Relaxed crystal structures

Ba7Co6O19 (C2/m), relaxed in r2SCAN:
{"group": "C2/m", "cell": {"a": 14.087, "b": 5.626, "c": 10.822, "beta": 100.32}, "sites": [["Ba", "2a", 0, 0, 0], ["Ba", "4i", 0.0688, 0, 0.6649], ["Ba", "4i", 0.3043, 0, 0.9064], ["Ba", "4i", 0.3462, 0, 0.5526], ["Co", "4i", 0.1543, 0, 0.2818], ["Co", "4i", 0.3176, 0, 0.2291], ["Co", "4i", 0.4801, 0, 0.1763], ["O", "2b", 0, 0.5, 0], ["O", "4i", 0.1234, 0, 0.4377], ["O", "4i", 0.2016, 0, 0.1237], ["O", "4i", 0.4391, 0, 0.3349], ["O", "8j", 0.0678, 0.2525, 0.2182], ["O", "8j", 0.1221, 0.2836, 0.8634], ["O", "8j", 0.2436, 0.2824, 0.6794]]}

Ca7Co6O19 (P1), relaxed in r2SCAN:
{"group": "P1", "cell": {"a": 5.197, "b": 7.271, "c": 9.834, "alpha": 96.88, "beta": 90.92, "gamma": 108.34}, "sites": [["Ca", "1a", 0, 0, 0], ["Ca", "1a", 0.0264, 0.0446, 0.6344], ["Ca", "1a", 0.3155, 0.6368, 0.5278], ["Ca", "1a", 0.3866, 0.7817, 0.1788], ["Ca", "1a", 0.6078, 0.2148, 0.4279], ["Ca", "1a", 0.7349, 0.421, 0.1015], ["Ca", "1a", 0.787, 0.5057, 0.756], ["Co", "1a", 0.178, 0.3174, 0.263], ["Co", "1a", 0.214, 0.4013, 0.9104], ["Co", "1a", 0.4015, 0.736, 0.8561], ["Co", "1a", 0.555, 0.0679, 0.8068], ["Co", "1a", 0.8385, 0.6678, 0.3759], ["Co", "1a", 0.9796, 0.9936, 0.3243], ["O", "1a", 0.0831, 0.5438, 0.2955], ["O", "1a", 0.1048, 0.6225, 0.9574], ["O", "1a", 0.1087, 0.2369, 0.441], ["O", "1a", 0.1498, 0.8759, 0.4345], ["O", "1a", 0.2496, 0.3489, 0.0848], ["O", "1a", 0.2573, 0.8503, 0.7349], ["O", "1a", 0.2596, 0.4935, 0.7364], ["O", "1a", 0.278, 0.0861, 0.2304], ["O", "1a", 0.2819, 0.1844, 0.8397], ["O", "1a", 0.479, 0.9578, 0.9769], ["O", "1a", 0.5347, 0.4541, 0.3146], ["O", "1a", 0.5595, 0.5902, 0.9457], ["O", "1a", 0.6369, 0.1679, 0.6498], ["O", "1a", 0.6715, 0.8604, 0.4174], ["O", "1a", 0.7295, 0.8706, 0.7799], ["O", "1a", 0.8183, 0.5692, 0.5341], ["O", "1a", 0.8331, 0.1433, 0.2205], ["O", "1a", 0.8338, 0.2634, 0.9031], ["O", "1a", 0.8555, 0.7696, 0.2]]}

Sr7Co6O19 (P2/c), relaxed in r2SCAN:
{"group": "P2/c", "cell": {"a": 10.306, "b": 5.418, "c": 13.807, "beta": 99.33}, "sites": [["Sr", "2e", 0, 0.2139, 0.25], ["Sr", "4g", 0.0936, 0.2614, 0.9483], ["Sr", "4g", 0.3342, 0.238, 0.1778], ["Sr", "4g", 0.4527, 0.2575, 0.903], ["Co", "4g", 0.1739, 0.2707, 0.7285], ["Co", "4g", 0.2289, 0.251, 0.5643], ["Co", "4g", 0.2823, 0.2354, 0.3998], ["O", "2e", 0, 0.7196, 0.25], ["O", "4g", 0.1161, 0.2282, 0.4487], ["O", "4g", 0.1323, 0.4833, 0.6173], ["O", "4g", 0.1338, 0.0281, 0.6318], ["O", "4g", 0.208, 0.4289, 0.3008], ["O", "4g", 0.2308, 0.0723, 0.8314], ["O", "4g", 0.3212, 0.4787, 0.497], ["O", "4g", 0.3306, 0.0242, 0.5121], ["O", "4g", 0.3413, 0.2708, 0.688], ["O", "4g", 0.442, 0.2366, 0.3626]]}

Ba7Ti6O19 (C2/m), relaxed in r2SCAN:
{"group": "C2/m", "cell": {"a": 14.671, "b": 5.803, "c": 10.994, "beta": 99.11}, "sites": [["Ba", "2a", 0, 0, 0], ["Ba", "4i", 0.0774, 0, 0.6681], ["Ba", "4i", 0.2963, 0, 0.9057], ["Ba", "4i", 0.3496, 0, 0.5432], ["Ti", "4i", 0.1506, 0, 0.2916], ["Ti", "4i", 0.3135, 0, 0.2163], ["Ti", "4i", 0.4876, 0, 0.1763], ["O", "2b", 0, 0.5, 0], ["O", "4i", 0.1113, 0, 0.438], ["O", "4i", 0.2023, 0, 0.1122], ["O", "4i", 0.4418, 0, 0.3364], ["O", "8j", 0.069, 0.2512, 0.2184], ["O", "8j", 0.124, 0.2741, 0.8658], ["O", "8j", 0.245, 0.2786, 0.6752]]}

Ba7Mn6O19 (C2/m), relaxed in r2SCAN:
{"group": "C2/m", "cell": {"a": 14.239, "b": 5.672, "c": 10.826, "beta": 99.51}, "sites": [["Ba", "2a", 0, 0, 0], ["Ba", "4i", 0.0696, 0, 0.6631], ["Ba", "4i", 0.2992, 0, 0.9059], ["Ba", "4i", 0.3466, 0, 0.5522], ["Mn", "4i", 0.1535, 0, 0.2787], ["Mn", "4i", 0.3176, 0, 0.2265], ["Mn", "4i", 0.4815, 0, 0.1727], ["O", "2b", 0, 0.5, 0], ["O", "4i", 0.1208, 0, 0.435], ["O", "4i", 0.2025, 0, 0.1174], ["O", "4i", 0.4408, 0, 0.3346], ["O", "8j", 0.0692, 0.2526, 0.2193], ["O", "8j", 0.1215, 0.2799, 0.8651], ["O", "8j", 0.242, 0.2806, 0.68]]}

Sr7Mn6O19 (C2/m), relaxed in r2SCAN:
{"group": "C2/m", "cell": {"a": 14.037, "b": 5.459, "c": 10.304, "beta": 98.72}, "sites": [["Sr", "2a", 0, 0, 0], ["Sr", "4i", 0.071, 0, 0.6647], ["Sr", "4i", 0.302, 0, 0.9058], ["Sr", "4i", 0.3507, 0, 0.5505], ["Mn", "4i", 0.1502, 0, 0.2836], ["Mn", "4i", 0.3147, 0, 0.2297], ["Mn", "4i", 0.4787, 0, 0.174], ["O", "2b", 0, 0.5, 0], ["O", "4i", 0.1083, 0, 0.4416], ["O", "4i", 0.2016, 0, 0.1135], ["O", "4i", 0.438, 0, 0.3447], ["O", "8j", 0.0674, 0.2519, 0.2174], ["O", "8j", 0.1244, 0.2697, 0.8665], ["O", "8j", 0.2451, 0.2714, 0.6711]]}

Ra7Co6O19 (C2/m), relaxed in r2SCAN:
{"group": "C2/m", "cell": {"a": 14.237, "b": 5.749, "c": 11.068, "beta": 100.19}, "sites": [["Ra", "2a", 0, 0, 0], ["Ra", "4i", 0.0676, 0, 0.6645], ["Ra", "4i", 0.3032, 0, 0.906], ["Ra", "4i", 0.3461, 0, 0.5546], ["Co", "4i", 0.1566, 0, 0.2778], ["Co", "4i", 0.3181, 0, 0.2278], ["Co", "4i", 0.4801, 0, 0.1739], ["O", "2b", 0, 0.5, 0], ["O", "4i", 0.1274, 0, 0.4313], ["O", "4i", 0.2024, 0, 0.1248], ["O", "4i", 0.4381, 0, 0.329], ["O", "8j", 0.0685, 0.2526, 0.2228], ["O", "8j", 0.1202, 0.2892, 0.8629], ["O", "8j", 0.2419, 0.2861, 0.683]]}

Ra7Mn6O19 (C2/m), relaxed in r2SCAN:
{"group": "C2/m", "cell": {"a": 14.369, "b": 5.787, "c": 11.115, "beta": 99.72}, "sites": [["Ra", "2a", 0, 0, 0], ["Ra", "4i", 0.0683, 0, 0.6625], ["Ra", "4i", 0.2982, 0, 0.9066], ["Ra", "4i", 0.3454, 0, 0.5534], ["Mn", "4i", 0.1557, 0, 0.2767], ["Mn", "4i", 0.3192, 0, 0.2255], ["Mn", "4i", 0.4828, 0, 0.1724], ["O", "2b", 0, 0.5, 0], ["O", "4i", 0.1262, 0, 0.4306], ["O", "4i", 0.2038, 0, 0.1199], ["O", "4i", 0.442, 0, 0.3299], ["O", "8j", 0.0704, 0.2531, 0.2197], ["O", "8j", 0.1196, 0.2848, 0.8636], ["O", "8j", 0.2404, 0.2852, 0.6838]]}
